Relaxed structures: Im-3m Cs(110) on Fd-3m YRh2(110)

3 cells of Cs(110) on 2 of YRh2(110), with [1-1-1] along [1-10]; the film is strained by −0.8% and −0.8% in the plane and +0.5% along its normal. The learned potential PET-MAD placed the film on the substrate, for up to three pairs of terminations. DFT then relaxed up to 6 Å on each side of the interface, with the rest of the substrate held and the rest of the film rigid, and the same atoms of each slab alone.

The interface (Cs9Rh40Y20), relaxed in r2SCAN+rVV10:
69
Lattice="5.2905 0 0 0 14.9637 0 0 0 35.84" pbc="T T F"
Y 0.007 2.005 6.509
Y 2.653 7.344 6.51
Y 0.007 9.487 6.509
Y 2.653 14.826 6.51
Rh 1.326 4.677 6.587
Rh 3.973 4.67 6.587
Rh 1.326 12.158 6.587
Rh 3.973 12.152 6.587
Rh 2.647 2.751 7.623
Rh 0.001 6.596 7.623
Rh 2.647 10.233 7.623
Rh 0.001 14.078 7.623
Rh 1.326 0.931 8.999
Rh 3.972 0.936 8.998
Rh 1.326 8.413 8.999
Rh 3.972 8.418 8.998
Y 0.003 3.762 9.103
Y 2.648 5.59 9.104
Y 0.003 11.244 9.103
Y 2.648 13.072 9.104
Rh 2.646 2.803 10.292
Rh 0 6.547 10.294
Rh 2.646 10.285 10.292
Rh 0 14.029 10.294
Y 2.645 0 11.665
Y 0 1.871 11.665
Rh 1.323 4.676 11.665
Rh 3.968 4.676 11.665
Y 2.645 7.482 11.665
Y 0 9.352 11.665
Rh 1.323 12.158 11.665
Rh 3.968 12.158 11.665
Rh 2.645 2.806 12.987
Rh 0 6.547 12.987
Rh 2.645 10.288 12.987
Rh 0 14.029 12.987
Rh 1.326 0.935 14.33
Rh 3.966 0.936 14.331
Y 5.29 3.755 14.343
Y 2.644 5.601 14.344
Rh 1.316 8.418 14.33
Rh 3.971 8.417 14.33
Y 0 11.2 14.396
Y 2.645 13.1 14.371
Rh 2.644 2.833 15.581
Rh 5.289 6.52 15.572
Rh 2.644 10.31 15.579
Rh 0.002 14.01 15.584
Rh 3.97 12.164 16.941
Y 5.29 1.936 16.997
Rh 1.317 4.673 16.956
Rh 3.969 4.672 16.956
Y 2.643 7.444 16.974
Rh 1.322 12.166 16.951
Y 2.645 14.877 17.16
Y 5.288 9.499 17.276
Rh 2.641 2.603 18.142
Rh 5.286 6.76 18.115
Rh 2.641 10.016 18.127
Rh 0.006 14.227 18.148
Cs 2.629 5.955 20.346
Cs 2.817 12.338 20.357
Cs 5.262 2.13 20.66
Cs 2.458 3.973 24.898
Cs 4.221 8.961 24.898
Cs 0.694 13.949 24.898
Cs 4.222 1.478 29.271
Cs 0.695 6.465 29.271
Cs 2.459 11.453 29.271

The strained slab of Im-3m Cs(110) alone (Cs9), relaxed in r2SCAN+rVV10:
9
Lattice="5.2905 0 0 0 14.9637 0 0 0 22.4" pbc="T T F"
Cs 4.127 1.492 6.824
Cs 0.6 6.48 6.824
Cs 2.364 11.468 6.824
Cs 2.364 3.986 11.203
Cs 4.127 8.974 11.203
Cs 0.6 13.962 11.203
Cs 4.129 1.491 15.576
Cs 0.602 6.479 15.576
Cs 2.365 11.467 15.576

The interface (Cs9Rh40Y20), relaxed in r2SCAN+rVV10:
69
Lattice="5.2905 0 0 0 14.9637 0 0 0 38.4" pbc="T T F"
Rh 2.654 3.053 7.22
Rh 2.654 10.535 7.22
Y 0.005 3.522 8.171
Y 0.005 11.004 8.171
Y 2.648 5.655 8.319
Y 2.648 13.137 8.319
Rh 1.327 0.922 8.474
Rh 3.97 0.925 8.473
Rh 1.327 8.404 8.474
Rh 3.97 8.407 8.473
Rh 0.001 6.462 9.507
Rh 0.001 13.944 9.507
Rh 2.648 2.768 9.729
Rh 2.648 10.249 9.729
Rh 1.312 4.656 10.915
Rh 3.977 4.658 10.914
Rh 1.312 12.138 10.915
Rh 3.977 12.14 10.914
Y 0 1.873 10.976
Y 2.644 7.465 10.981
Y 0 9.355 10.976
Y 2.644 14.947 10.981
Rh 0 6.548 12.213
Rh 0 14.03 12.213
Rh 2.645 2.828 12.316
Rh 2.645 10.31 12.316
Rh 1.323 0.935 13.596
Rh 3.968 0.935 13.596
Y 0 3.741 13.596
Y 2.645 5.611 13.596
Rh 1.323 8.417 13.596
Rh 3.968 8.417 13.596
Y 0 11.223 13.596
Y 2.645 13.093 13.596
Rh 2.649 2.785 14.922
Rh 0.002 6.537 14.925
Rh 2.648 10.262 14.908
Rh 0.004 14.026 14.922
Y 0.006 1.878 16.222
Y 2.648 7.47 16.226
Y 0.004 9.346 16.216
Rh 1.323 12.144 16.234
Rh 3.978 12.146 16.235
Y 2.651 14.956 16.217
Rh 1.322 4.666 16.261
Rh 3.976 4.667 16.26
Rh 2.653 2.793 17.492
Rh 2.653 10.268 17.463
Rh 0.004 6.505 17.624
Rh 0.011 13.974 17.622
Rh 1.343 0.938 18.741
Rh 3.972 0.94 18.742
Rh 1.337 8.439 18.743
Rh 3.968 8.44 18.745
Y 2.663 13.117 18.807
Y 2.653 5.682 18.86
Y 0.012 3.545 19.029
Y 0.013 11.058 18.976
Rh 2.662 3.069 20.031
Rh 2.656 10.593 20
Cs 0.121 14.72 21.767
Cs 0.018 8.404 21.983
Cs 2.968 3.741 22.844
Cs 5.063 1.323 26.745
Cs 1.536 6.311 26.745
Cs 3.299 11.299 26.745
Cs 3.3 3.816 31.118
Cs 5.064 8.804 31.118
Cs 1.537 13.792 31.118

The interface (Cs9Rh40Y20), relaxed in r2SCAN+rVV10:
69
Lattice="5.2905 0 0 0 14.9637 0 0 0 38.4" pbc="T T F"
Rh 2.648 2.995 7.449
Rh 5.288 6.368 7.447
Rh 2.648 10.477 7.449
Rh 5.288 13.85 7.447
Y 0.002 3.614 8.367
Y 2.645 5.736 8.369
Y 0.002 11.096 8.367
Y 2.645 13.218 8.369
Rh 1.323 0.935 8.661
Rh 3.964 0.933 8.661
Rh 1.323 8.417 8.661
Rh 3.964 8.415 8.661
Rh 0.003 6.514 9.95
Rh 0.003 13.996 9.95
Rh 2.645 2.835 9.951
Rh 2.645 10.317 9.951
Y 5.289 1.883 11.2
Rh 1.321 4.674 11.218
Rh 3.967 4.677 11.217
Y 2.645 7.467 11.199
Y 5.289 9.365 11.2
Rh 1.321 12.156 11.218
Rh 3.967 12.159 11.217
Y 2.645 14.949 11.199
Rh 2.645 2.806 12.575
Rh 0 6.547 12.575
Rh 2.645 10.288 12.575
Rh 0 14.029 12.575
Rh 1.323 0.935 13.898
Rh 3.968 0.935 13.898
Y 0 3.741 13.898
Y 2.645 5.611 13.898
Rh 1.323 8.417 13.898
Rh 3.968 8.417 13.898
Y 0 11.223 13.898
Y 2.645 13.093 13.898
Rh 2.645 2.807 15.245
Rh 0 14.036 15.243
Rh 0 6.569 15.259
Rh 2.645 10.26 15.265
Y 2.646 0.026 16.444
Y 0 1.851 16.455
Y 2.646 7.508 16.472
Y 0 9.325 16.466
Rh 1.32 4.686 16.562
Rh 3.97 4.686 16.563
Rh 1.327 12.154 16.551
Rh 3.964 12.154 16.551
Rh 2.645 2.845 17.904
Rh 0 6.522 17.942
Rh 2.645 10.33 17.944
Rh 0 13.988 17.89
Rh 1.313 0.935 18.985
Rh 3.974 0.934 18.986
Y 2.643 5.733 19.033
Y 0.001 11.125 19.008
Y 5.289 3.578 19.051
Rh 1.321 8.426 19.063
Rh 3.968 8.426 19.061
Y 2.646 13.281 19.055
Cs 2.626 1.547 22.11
Cs 2.667 10.123 22.137
Cs 5.272 6.761 22.151
Cs 0.006 3.429 26.623
Cs 1.77 8.417 26.623
Cs 3.533 13.405 26.623
Cs 1.771 0.934 30.996
Cs 3.535 5.922 30.996
Cs 0.008 10.91 30.996
